Relaxed structures: amorphous SiO2/HfO2 with an oxide layer of 75% Dy and 25% P

Each slab has the added oxide between SiO2 below and HfO2 above. Learned potentials melted, quenched and relaxed it. DFT then relaxed only its middle, for up to 12 steps.

A slab (Dy6Hf24O110P2Si24), relaxed in r2SCAN:
166
Lattice="10.5 0 0 0 10.5 0 0 0 29" pbc="T T F"
O 1.002 2.716 5.092
O 2.278 7.878 5.114
O 2.104 0.169 5.155
O 9.487 4.816 5.21
O 1.642 5.239 5.221
O 3.65 2.209 5.357
O 10.461 9.365 5.417
Si 0.465 4.179 5.635
Si 2.14 1.703 5.707
Si 1.547 9.244 5.696
O 4.192 6.049 5.799
Si 2.596 6.413 5.819
O 9.032 7.354 5.8
O 7.857 9.764 5.763
O 6.905 5.936 5.858
O 5.622 3.816 5.956
O 6.033 1.217 6.129
Si 8.516 5.862 6.071
Si 9.152 8.893 6.229
Si 4.952 2.414 6.305
Si 5.515 5.344 6.472
Si 6.982 0.121 6.831
O 0.287 3.91 7.225
O 2.01 1.713 7.343
O 1.738 9.137 7.299
O 2.138 6.531 7.374
O 8.753 5.523 7.635
O 6.092 9.52 7.661
O 8.085 0.843 7.815
O 4.447 2.524 7.856
O 9.304 9.105 7.864
O 5.449 5.414 8.108
O 3.814 0.083 8.223
Si 2.284 7.912 8.196
Si 9.769 4.477 8.325
Si 3.244 1.565 8.385
O 3.886 8.082 8.445
Si 4.805 9.402 8.632
Si 8.766 10.234 8.941
O 8.87 3.482 9.295
O 0.172 5.271 9.454
O 1.39 7.813 9.479
Si 5.714 5.654 9.668
O 9.997 0.429 9.811
O 2.747 2.119 9.791
O 6.51 6.979 9.994
O 7.886 9.587 10.112
O 5.185 9.591 10.191
O 6.536 4.353 10.253
O 4.269 5.629 10.46
Si 8.048 4.01 10.6
Si 10.445 5.543 11.034
Si 1.437 8.007 11.055
O 6.212 1.427 11.186
Si 0.135 0.235 11.29
O 8.867 5.225 11.309
Si 5.112 0.181 11.366
Si 2.556 1.887 11.368
O 1.205 9.541 11.357
O 0.214 7.063 11.559
O 2.905 7.643 11.587
Dy 6.944 8.288 11.599
O 3.658 0.735 11.681
O 1.012 1.542 11.652
Si 3.995 6.457 11.811
O 7.984 2.91 11.859
O 0.927 4.623 11.907
O 2.978 3.116 12.29
P 6.874 2.032 12.472
O 9.649 10.39 12.53
O 5.267 7.019 12.592
O 5.695 9.929 12.613
Si 2.13 4.331 12.952
O 3.228 5.57 12.982
O 7.637 1.048 13.443
O 5.852 2.581 13.417
O 7.924 8.812 13.823
Si 8.686 10.243 13.797
O 2.715 0.022 14.085
Dy 4.787 0.504 14.441
O 1.685 4.108 14.439
Dy 4.137 6.975 14.777
O 5.181 8.839 14.781
O 9.002 0.119 15.328
O 2.501 8.337 15.333
P 2.401 9.853 15.431
Hf 6.838 8.579 15.767
Dy 7.745 1.873 15.951
O 9.127 3.438 16.01
O 1.106 10.337 16.006
O 6.284 0.088 16.11
O 5.95 6.849 16.09
O 4.324 2.918 16.319
O 3.59 10.449 16.319
Dy 2.406 3.982 16.404
O 3.534 5.918 16.674
O 8.663 8.343 17.397
Dy 10.075 10.159 17.48
O 1.109 2.345 17.583
O 8.938 1.554 17.786
Hf 9.808 3.491 17.799
O 0.751 5.167 17.793
O 6.139 8.645 17.801
O 6.388 1.767 17.883
O 8.648 5.288 17.864
O 0.805 8.309 17.9
Hf 4.995 10.43 17.875
Hf 4.827 6.856 17.986
O 5.811 5.033 18.095
Hf 4.938 3.183 18.174
Hf 9.862 6.857 18.221
O 3.765 8.898 18.446
O 3.876 1.355 18.815
O 3.111 3.766 18.8
Hf 1.99 1.826 19.296
O 3.222 6.65 19.339
Hf 7.344 5.119 19.44
Hf 2.084 8.486 19.372
Hf 7.428 8.644 19.422
Hf 7.639 1.527 19.472
O 8.546 3.382 19.495
Hf 1.895 5.176 19.5
O 8.665 10.217 19.5
O 1.202 10.445 19.58
O 8.567 6.963 19.742
O 6.014 6.921 19.83
O 6.08 10.376 19.803
O 0.693 6.851 19.933
O 6.06 3.341 19.972
O 0.795 3.406 19.969
O 7.21 1.636 21.544
O 7.213 5.143 21.546
O 1.963 1.64 21.555
O 1.966 5.138 21.562
O 1.963 8.633 21.555
O 7.211 8.635 21.55
O 4.683 1.629 21.744
O 9.939 1.639 21.745
O 9.94 5.135 21.75
O 4.687 8.63 21.75
O 9.938 8.637 21.744
O 4.689 5.132 21.753
Hf 0.556 3.387 22.044
Hf 5.8 3.381 22.027
Hf 0.557 6.886 22.041
Hf 5.806 6.882 22.038
Hf 0.554 10.386 22.035
Hf 5.801 10.382 22.033
Hf 3.219 1.628 23.14
Hf 8.466 1.636 23.129
Hf 3.222 5.129 23.145
Hf 8.466 5.135 23.132
Hf 3.219 8.628 23.141
Hf 8.469 8.636 23.132
O 1.927 3.381 23.519
O 7.175 3.388 23.495
O 1.927 6.888 23.517
O 7.176 6.887 23.511
O 1.927 10.385 23.507
O 7.175 10.392 23.502
O 4.371 3.376 23.563
O 9.614 3.385 23.565
O 4.37 6.878 23.568
O 9.616 6.888 23.559
O 4.37 10.378 23.566
O 9.616 10.386 23.558

A slab (Dy6Hf24O110P2Si24), relaxed in r2SCAN:
166
Lattice="10.5 0 0 0 10.5 0 0 0 30" pbc="T T F"
O 3.56 4.599 5.429
O 1.228 3.155 5.632
O 6.222 5.467 5.683
O 5.62 2.829 5.755
O 1.014 5.761 5.782
O 0.452 0.403 6.027
O 6.392 0.08 6.14
Si 5.069 4.354 6.076
Si 2.032 4.522 6.081
O 8.871 6.285 6.097
O 6.923 8.059 6.205
O 0.21 8.219 6.287
Si 7.275 6.494 6.438
Si 0.953 1.858 6.593
Si 10.4 6.647 6.583
Si 6.131 1.59 6.707
Si 7.186 9.444 7.019
Si 10.399 9.663 6.959
O 8.786 9.761 7.13
O 2.431 1.623 7.202
O 7.603 1.926 7.267
O 10.278 2.245 7.647
O 4.848 4.446 7.682
O 2.263 4.556 7.693
O 5.017 1.381 7.861
O 8.531 4.134 8.022
O 7.056 6.276 8.03
Si 8.781 2.547 8.154
O 0.083 6.417 8.193
Si 3.51 1.493 8.395
O 0.661 9.747 8.405
O 6.623 9.384 8.554
Si 3.548 4.322 8.652
Si 7.683 5.137 8.961
O 3.064 0.186 9.204
O 3.448 2.837 9.299
O 8.779 1.967 9.647
Si 1.585 10.197 9.649
O 3.577 5.389 9.826
Si 10.171 6.548 9.804
O 6.638 4.334 9.866
O 8.692 5.925 9.926
Si 6.613 9.259 10.143
O 0.708 0.871 10.259
Si 10.069 1.902 10.622
O 10.066 7.96 10.63
O 0.329 3.285 10.678
O 0.71 5.744 10.72
O 1.993 9.2 10.815
O 7.771 10.104 10.771
O 5.63 8.492 11.077
Si 3.666 5.22 11.448
Si 6.49 4.105 11.491
Si 0.795 4.466 11.712
O 6.833 2.529 11.77
O 4.922 4.313 11.828
O 3.824 6.741 11.946
O 9.423 1.349 12.028
O 2.382 4.451 12.056
Si 8.461 0.018 12.221
Si 10.165 7.968 12.324
O 7.412 5.019 12.355
Si 2.129 9.388 12.435
Si 4.747 7.923 12.533
O 9.385 9.355 12.712
O 3.71 9.159 12.841
O 1.172 8.176 12.912
O 10.433 4.153 13.014
O 9.503 6.756 13.028
O 1.781 0.291 13.132
O 4.921 1.512 13.219
Si 6.447 1.812 13.171
O 7.332 0.43 13.254
O 5.601 7.527 13.776
Dy 0.067 2.08 14.063
Dy 8.608 5.194 14.081
O 7.074 2.726 14.411
Dy 3.458 0.888 14.558
O 1.89 2.324 15.055
O 6.103 4.84 15.185
O 9.508 3.451 15.389
O 10.407 0.587 15.713
P 6.344 3.417 15.653
O 5.122 2.535 15.889
O 8.205 6.638 15.928
Dy 5.054 6.78 15.853
O 2.927 6.775 16.072
O 4.542 9.068 16.125
O 10.187 8.246 16.249
O 3.063 0.763 16.705
O 7.574 9.806 16.702
P 9.368 7.055 16.817
Hf 1.259 1.624 16.911
O 7.269 3.447 16.877
O 10.203 5.739 16.986
Dy 2.431 8.808 16.971
O 3.677 4.411 17.174
Hf 9.439 10.034 17.228
Hf 9.336 3.703 17.343
Hf 1.974 5.441 17.34
O 0.899 3.605 17.354
Hf 5.857 9.515 17.546
O 9.421 1.642 17.794
Hf 4.098 2.58 17.791
O 5.674 7.468 18.008
O 0.982 10.318 17.998
O 5.379 0.89 18.07
O 1.478 7.285 18.136
O 8.954 7.555 18.222
O 2.305 2.037 18.824
O 3.132 9.003 19.123
O 2.181 5.246 19.345
O 9.039 10.007 19.303
O 5.006 2.958 19.431
O 9.667 3.505 19.455
O 5.955 9.536 19.691
Hf 1.995 0.02 19.842
Hf 9.172 1.554 19.86
Hf 2.064 7.288 20.037
Hf 5.528 1.146 20.064
Hf 5.681 7.623 20.052
Dy 1.312 3.534 20.219
Hf 9.37 8.07 20.218
O 0.752 8.997 20.368
O 7.495 7.027 20.584
O 3.7 0.796 20.731
O 0.476 1.314 20.655
O 7.403 1.382 20.677
O 0.195 6.562 20.664
O 3.957 6.766 20.66
O 2.107 2.615 22.311
O 5.61 2.619 22.308
O 9.101 2.622 22.312
O 2.123 7.865 22.304
O 5.617 7.868 22.304
O 9.109 7.869 22.311
O 2.112 0.089 22.5
O 5.616 0.093 22.499
O 9.114 0.092 22.503
O 2.116 5.337 22.504
O 5.616 5.34 22.507
O 9.116 5.343 22.514
Hf 0.363 1.205 22.794
Hf 3.864 1.207 22.789
Hf 7.364 1.211 22.791
Hf 0.368 6.453 22.794
Hf 3.868 6.456 22.791
Hf 7.364 6.459 22.796
Hf 2.114 3.869 23.897
Hf 5.612 3.869 23.896
Hf 9.111 3.87 23.901
Hf 2.118 9.118 23.889
Hf 5.617 9.121 23.889
Hf 9.115 9.122 23.894
O 0.358 2.573 24.267
O 3.863 2.575 24.264
O 7.357 2.577 24.269
O 0.368 5.015 24.326
O 3.862 5.019 24.322
O 7.362 5.02 24.326
O 0.373 7.824 24.261
O 3.871 7.826 24.262
O 7.361 7.828 24.268
O 0.366 10.264 24.32
O 3.865 10.268 24.314
O 7.367 10.271 24.317

A slab (Dy6Hf24O110P2Si24), relaxed in r2SCAN:
166
Lattice="10.5 0 0 0 10.5 0 0 0 30" pbc="T T F"
O 8.038 7.598 5.478
O 9.515 9.741 5.501
O 1.297 8.131 5.564
O 1.598 0.231 5.728
O 1.614 5.299 5.681
O 8.597 4.931 5.864
O 2.584 2.646 5.978
O 6.602 9.758 5.957
Si 8.099 9.102 6.108
Si 0.568 9.525 6.061
O 4.185 0.449 6.439
Si 8.619 6.443 6.442
Si 1.216 6.733 6.404
O 0.085 3.268 6.476
Si 1.607 3.85 6.485
Si 2.69 1.112 6.561
O 10.165 6.702 6.844
Si 9.147 3.828 6.939
O 7.977 2.748 7.105
Si 5.559 10.349 7.097
O 2.138 6.81 7.739
O 8.351 9.051 7.72
O 0.426 9.484 7.687
O 6.371 1.012 7.844
O 7.773 6.522 7.815
O 2.039 4.202 8.004
O 2.243 1.185 8.13
O 9.152 0.88 8.305
Si 7.746 1.691 8.301
O 5.19 9.317 8.329
O 9.245 4.48 8.447
Si 9.56 9.828 8.475
Si 2.451 5.575 8.752
Si 8.066 5.465 8.995
O 4.051 5.562 8.997
O 6.657 4.666 9.074
Si 2.539 1.177 9.693
O 4.025 0.594 9.938
O 7.47 1.998 9.88
Si 4.887 9.709 9.868
Si 5.297 5.003 9.972
O 9.601 9.321 9.997
O 1.568 5.705 10.065
O 8.493 6.265 10.295
O 1.453 0.224 10.441
O 2.348 2.602 10.448
O 6.353 10.055 10.465
O 4.894 3.569 10.61
O 4.116 8.549 10.671
Si 7.018 0.917 11.021
O 5.694 5.917 11.324
Si 9.221 9.564 11.536
Si 1.452 5.865 11.657
O 8.353 0.388 11.765
Si 8.898 6.62 11.797
O 5.992 1.58 12.046
O 10.46 6.372 11.973
Si 1.431 0.099 12.061
Si 2.251 2.888 12.053
Si 5.162 2.953 12.099
O 2.471 7.018 12.11
O 8.611 8.194 12.149
Si 3.488 8.318 12.181
O 1.643 4.365 12.289
O 0.067 9.792 12.444
O 2.637 9.685 12.53
O 1.357 1.631 12.686
O 3.7 2.741 12.742
O 7.993 5.713 12.784
Si 6.309 5.555 12.858
O 6.083 3.944 12.957
O 4.526 8.104 13.321
O 6.015 6.126 14.307
O 0.025 5.904 14.565
Dy 10.058 8.957 14.722
O 9.012 0.307 14.836
O 2.612 5.494 14.893
O 5.066 0.65 15.266
P 1.31 6.179 15.348
Dy 4.217 7.295 15.301
O 1.649 7.697 15.289
Dy 8.46 5.547 15.386
O 8.346 7.702 15.377
Dy 0.283 1.625 15.504
O 1.367 10.285 15.47
Dy 7.066 0.495 15.938
O 2.263 2.378 15.977
O 9.001 3.408 16.22
Hf 3.709 0.968 16.577
O 1.11 5.727 16.785
O 3.728 8.955 16.807
O 4.596 5.823 16.885
O 10.181 8.912 16.884
Dy 2.909 4.227 16.982
O 4.492 2.727 17.181
Hf 1.699 9.119 17.159
O 9.869 1.459 17.444
O 9.059 6.069 17.377
Hf 8.456 8.081 17.401
O 6.945 9.433 17.368
O 7.403 1.968 17.545
P 8.831 2.571 17.551
O 2.118 0.279 18.176
O 5.048 0.537 18.284
O 6.791 7.278 18.572
O 1.512 7.576 18.589
O 6.556 4.165 18.663
O 1.282 4.25 18.675
Hf 5.355 5.779 18.687
O 9.069 3.363 18.833
Hf 0.115 5.981 18.802
Hf 5.324 2.431 19.011
Hf 5.397 9.115 18.951
O 3.957 4.416 19.208
O 9.358 7.948 19.244
O 4.296 7.324 19.424
O 3.631 2.127 20.095
O 3.741 9.572 20.146
Hf 2.312 0.548 20.222
O 9.151 5.629 20.248
Hf 2.332 3.858 20.305
Hf 7.774 4.078 20.279
Hf 2.547 7.803 20.328
Hf 7.864 7.376 20.378
O 6.565 9.03 20.562
O 6.541 2.481 20.678
O 6.542 5.752 20.739
O 1.51 5.883 20.68
O 1.194 2.243 20.768
O 1.274 9.335 20.776
O 2.485 0.548 22.409
O 7.735 0.547 22.413
O 2.482 4.048 22.411
O 7.734 4.047 22.415
O 2.485 7.547 22.407
O 7.736 7.546 22.413
O 5.207 0.547 22.605
O 10.456 0.547 22.601
O 5.205 4.045 22.605
O 10.455 4.048 22.605
O 5.209 7.546 22.604
O 10.456 7.548 22.604
Hf 1.071 2.299 22.892
Hf 6.322 2.297 22.897
Hf 1.07 5.799 22.891
Hf 6.321 5.795 22.895
Hf 1.072 9.297 22.89
Hf 6.323 9.297 22.895
Hf 3.735 0.545 23.995
Hf 8.988 0.546 23.996
Hf 3.734 4.045 23.995
Hf 8.985 4.046 23.999
Hf 3.735 7.546 23.992
Hf 8.986 7.547 23.997
O 2.439 2.299 24.367
O 4.881 2.296 24.422
O 7.691 2.299 24.372
O 10.133 2.295 24.419
O 2.438 5.802 24.366
O 4.88 5.795 24.417
O 7.689 5.798 24.371
O 10.132 5.798 24.42
O 2.44 9.3 24.364
O 4.882 9.295 24.417
O 7.691 9.3 24.37
O 10.133 9.297 24.417

A slab (Dy6Hf24O110P2Si24), relaxed in r2SCAN:
166
Lattice="10.5 0 0 0 10.5 0 0 0 30" pbc="T T F"
O 6.117 7.909 5.517
O 3.55 8.438 5.456
O 8.722 7.001 5.688
O 0.806 8.001 5.65
O 2.307 5.9 5.897
O 5.354 0.035 6.115
Si 2.321 7.546 6.078
Si 4.986 8.916 6.142
O 6.654 5.325 6.158
Si 7.18 6.887 6.248
O 6.625 2.439 6.519
Si 10.06 7.42 6.554
Si 6.469 0.862 7.04
O 7.717 10.283 6.984
O 0.992 3.598 7.091
Si 6.401 3.985 7.101
Si 1.484 5.181 7.145
O 0.138 6.085 7.315
O 9.618 8.591 7.606
O 4.889 4.062 7.67
O 7.299 7.582 7.734
O 2.421 7.739 7.693
O 4.834 8.659 7.749
Si 8.091 9.01 7.971
O 7.447 4.266 8.3
Si 1.266 2.675 8.426
O 2.571 5.163 8.371
O 0.709 1.144 8.538
Si 3.432 8.661 8.543
O 2.777 10.134 8.536
O 2.889 2.609 8.617
O 6.251 1.048 8.665
Si 3.678 4.028 8.737
O 7.846 9.588 9.471
Si 1.758 0.307 9.583
O 0.686 3.357 9.822
Si 7.516 4.457 9.883
O 3.83 7.868 9.902
Si 6.848 0.258 10.036
O 8.61 3.342 10.228
O 3.794 4.415 10.223
O 8.057 5.923 10.165
O 1.025 9.531 10.23
O 10.129 7.27 10.412
O 6.214 4.247 10.815
O 5.604 10.077 10.834
O 2.531 1.124 10.852
Si 10.033 3.514 10.947
Si 0.743 8.191 11.072
O 7.606 1.122 11.197
Si 9.152 6.301 11.296
Si 3.61 7.346 11.421
Si 4.761 4.469 11.451
O 1.998 7.272 11.527
O 10.086 4.968 11.656
O 4.417 5.997 11.961
O 9.873 2.35 12.104
Si 3.329 1.738 12.166
O 4.255 3.11 12.214
O 4.148 8.514 12.386
O 0.032 8.758 12.398
Si 5.173 9.775 12.391
Si 8.306 1.811 12.522
O 8.438 6.855 12.584
O 4.327 0.638 12.847
O 7.325 3 13.084
O 2.199 2.1 13.306
O 6.298 9.484 13.478
O 8.707 0.897 13.761
P 0.241 8.469 13.913
O 6.315 5.305 14.244
O 0.586 7.047 14.236
Dy 7.139 7.461 14.168
O 1.234 9.54 14.307
Dy 0.252 1.056 14.382
Si 7.285 4.004 14.424
O 2.483 4.718 14.403
O 9.309 8.747 14.421
Si 2.498 3.129 14.614
O 8.8 4.334 14.745
Dy 0.234 5.054 15.092
Dy 5.359 1.043 15.349
O 3.896 2.781 15.308
O 1.105 2.874 15.427
O 4.079 9.614 15.471
O 6.479 3.209 15.563
Dy 4.445 5.128 15.659
O 2.81 7.274 15.749
O 5.188 7.385 15.967
P 3.908 8.268 16.114
O 7.053 0.013 16.175
O 7.877 7.577 16.22
Hf 8.719 9.54 16.202
O 10.412 0.106 16.29
O 0.441 5.136 17.283
O 5.403 1.642 17.581
O 5.557 5.264 17.578
O 3.452 8.562 17.608
O 3.04 5.037 17.66
O 2.673 1.817 17.768
O 8.058 5.175 17.799
O 7.995 1.88 17.908
Hf 6.802 6.933 17.895
O 0.564 8.875 17.891
O 0.204 1.998 17.958
Hf 6.761 3.513 17.962
Dy 1.766 7.055 18.008
Hf 1.231 0.277 18.1
Hf 1.482 3.557 18.13
O 5.935 8.807 18.126
O 8.433 9.309 18.112
Hf 6.744 0.171 18.326
Hf 4.03 1.743 19.283
Hf 9.34 5.331 19.346
Hf 9.303 1.935 19.432
O 5.278 3.455 19.408
Hf 4.21 5.235 19.36
O 0.113 6.906 19.54
Hf 4.374 8.699 19.455
Hf 9.698 8.728 19.5
O 0.049 3.748 19.603
O 5.381 6.885 19.556
O 8.047 7.124 19.644
O 2.671 0.019 19.684
O 5.199 0.118 19.686
O 10.47 0.148 19.661
O 2.725 3.565 19.797
O 7.938 3.602 19.812
O 2.865 7.055 19.758
O 7.907 0.329 19.952
O 9.091 1.85 21.485
O 3.842 1.853 21.486
O 3.843 5.342 21.485
O 9.092 5.347 21.484
O 3.846 8.842 21.48
O 9.098 8.844 21.484
O 1.312 1.845 21.676
O 6.563 1.847 21.679
O 1.314 5.344 21.676
O 6.564 5.345 21.681
O 1.318 8.845 21.683
O 6.569 8.844 21.673
Hf 2.429 0.097 21.965
Hf 7.681 0.097 21.961
Hf 2.433 3.596 21.967
Hf 7.682 3.596 21.967
Hf 2.433 7.094 21.963
Hf 7.684 7.094 21.967
Hf 5.095 1.845 23.072
Hf 10.344 1.845 23.07
Hf 5.095 5.343 23.073
Hf 10.346 5.345 23.07
Hf 5.098 8.843 23.065
Hf 10.345 8.844 23.072
O 3.798 0.098 23.436
O 9.046 0.099 23.438
O 3.799 3.602 23.446
O 9.05 3.602 23.443
O 3.802 7.096 23.435
O 9.052 7.097 23.442
O 0.989 0.097 23.494
O 6.239 0.092 23.486
O 0.993 3.593 23.493
O 6.243 3.592 23.497
O 0.994 7.093 23.493
O 6.244 7.097 23.493

A slab (Dy6Hf24O110P2Si24), relaxed in r2SCAN:
166
Lattice="10.5 0 0 0 10.5 0 0 0 29" pbc="T T F"
O 10.174 3.996 5.044
O 0.719 6.55 5.112
O 10.313 9.225 5.205
O 7.575 3.194 5.346
O 9.475 1.37 5.436
O 2.319 4.42 5.423
O 6.128 1.006 5.522
O 4.923 3.544 5.697
Si 0.816 5 5.677
Si 9.132 2.937 5.753
Si 0.765 8.012 5.816
O 2.261 8.677 5.876
Si 6.217 2.586 6.023
O 4.152 6.164 5.965
Si 10.264 0.127 6.089
O 5.412 8.695 6.099
Si 3.755 4.588 6.196
O 3.888 0.28 6.276
O 1.303 0.606 6.305
Si 5.433 10.312 6.417
Si 2.505 10.096 6.678
Si 4.936 7.294 6.842
O 0.504 5.069 7.275
O 6.242 6.45 7.289
O 9.269 3.171 7.357
O 0.287 7.834 7.36
O 6.409 2.52 7.649
O 9.679 10.195 7.552
O 8.171 8.088 7.71
O 3.454 4.271 7.759
O 6.099 10.469 7.899
Si 9.75 4.507 8.142
O 4.032 7.667 8.146
Si 9.619 8.668 8.11
O 8.523 5.543 8.268
Si 7.463 6.754 8.281
O 2.544 9.824 8.27
Si 6.594 1.3 8.71
Si 2.866 4.105 9.243
Si 3.194 8.655 9.169
O 8.046 0.888 9.304
O 1.984 2.755 9.427
O 10.104 3.961 9.62
O 1.95 5.329 9.648
O 9.652 9.085 9.693
O 0.036 1.213 9.758
O 7.044 6.971 9.809
Si 9.314 0.199 10.099
O 5.775 1.648 10.076
O 2.073 7.976 10.052
Si 0.542 2.68 10.174
O 4.12 9.45 10.276
O 4.064 4.006 10.361
Dy 1.192 6.482 11.115
Si 6.906 6.326 11.286
O 5.329 6.02 11.447
Si 5.989 1.025 11.549
O 6.565 10 11.469
O 7.826 5.072 11.591
O 9.117 0.207 11.677
Si 4.257 4.875 11.686
O 0.434 3.005 11.753
Si 3.881 9.761 11.833
O 4.469 0.769 12.223
O 2.283 9.749 12.203
O 2.896 5.619 12.305
O 7.193 7.545 12.338
Si 6.376 8.885 12.646
O 6.765 1.878 12.684
Dy 9.268 3.957 12.655
O 4.744 8.694 12.73
O 4.595 4 13.031
O 10.367 5.847 12.998
O 0.786 8.2 13.41
P 1.583 9.598 13.603
Dy 8.877 0.504 13.713
O 0.591 0.183 13.827
O 6.956 9.536 14.011
Si 0.321 6.816 14.214
Dy 5.337 2.348 14.33
Hf 3.156 4.994 14.291
O 8.908 2.63 14.429
O 2.695 9.471 14.599
O 1.622 6.149 14.879
O 3.265 3.115 15.128
O 9.492 7.066 15.16
O 4.284 6.094 15.312
O 9.062 9.804 15.599
O 6.274 3.79 15.669
O 6.851 1.193 15.799
O 7.188 6.691 16.026
Hf 7.995 2.969 16.143
O 8.976 4.838 16.093
Hf 6.972 9.706 16.068
P 8.627 6.309 16.237
Dy 3.102 7.961 16.164
O 1.019 8.16 16.455
Si 2.698 2.926 16.668
O 1.232 3.619 16.721
O 5.286 8.843 16.666
O 2.77 1.381 17.121
Dy 5.503 5.486 17.154
Hf 9.968 8.966 17.168
O 3.806 3.714 17.605
O 9.104 6.853 17.63
O 7.953 9.393 17.791
O 8.982 2.745 17.934
O 3.74 6.676 17.961
O 3.069 9.357 18.03
O 7.163 4.702 18.438
Hf 0.298 3.772 18.479
O 0.228 10.184 18.494
Hf 2.079 0.391 18.738
Hf 4.851 8.604 18.731
O 6.253 7.086 18.914
O 1.019 5.521 19.006
O 1.573 2.518 19.157
O 5.856 2.523 19.248
Hf 3.949 2.832 19.475
Hf 7.942 6.325 19.533
O 5.967 10.007 19.474
Hf 7.717 2.985 19.615
Hf 2.715 6.262 19.653
Hf 7.862 9.887 19.732
O 3.519 0.996 20.081
O 8.605 1.184 20.119
O 9.027 4.549 20.123
O 8.792 8.092 20.125
O 3.807 4.702 20.177
O 3.644 7.974 20.228
O 2.377 2.852 21.811
O 7.628 2.854 21.816
O 2.369 6.338 21.814
O 7.618 6.338 21.816
O 2.376 9.842 21.813
O 7.628 9.842 21.814
O 4.902 2.848 22.009
O 10.151 2.844 22.006
O 4.894 6.346 22.015
O 10.145 6.341 22.011
O 4.898 9.843 22.01
O 10.152 9.839 22.003
Hf 3.787 1.097 22.298
Hf 9.038 1.091 22.296
Hf 3.781 4.595 22.301
Hf 9.028 4.591 22.302
Hf 3.781 8.094 22.302
Hf 9.033 8.09 22.299
Hf 1.119 2.843 23.394
Hf 6.37 2.847 23.398
Hf 1.114 6.339 23.398
Hf 6.365 6.344 23.402
Hf 1.118 9.839 23.394
Hf 6.368 9.844 23.396
O 2.409 1.095 23.762
O 5.221 1.095 23.824
O 7.661 1.096 23.763
O 10.47 1.089 23.821
O 2.405 4.593 23.772
O 5.214 4.595 23.83
O 7.655 4.595 23.777
O 10.464 4.59 23.828
O 2.406 8.092 23.769
O 5.217 8.098 23.831
O 7.658 8.092 23.767
O 10.467 8.092 23.826
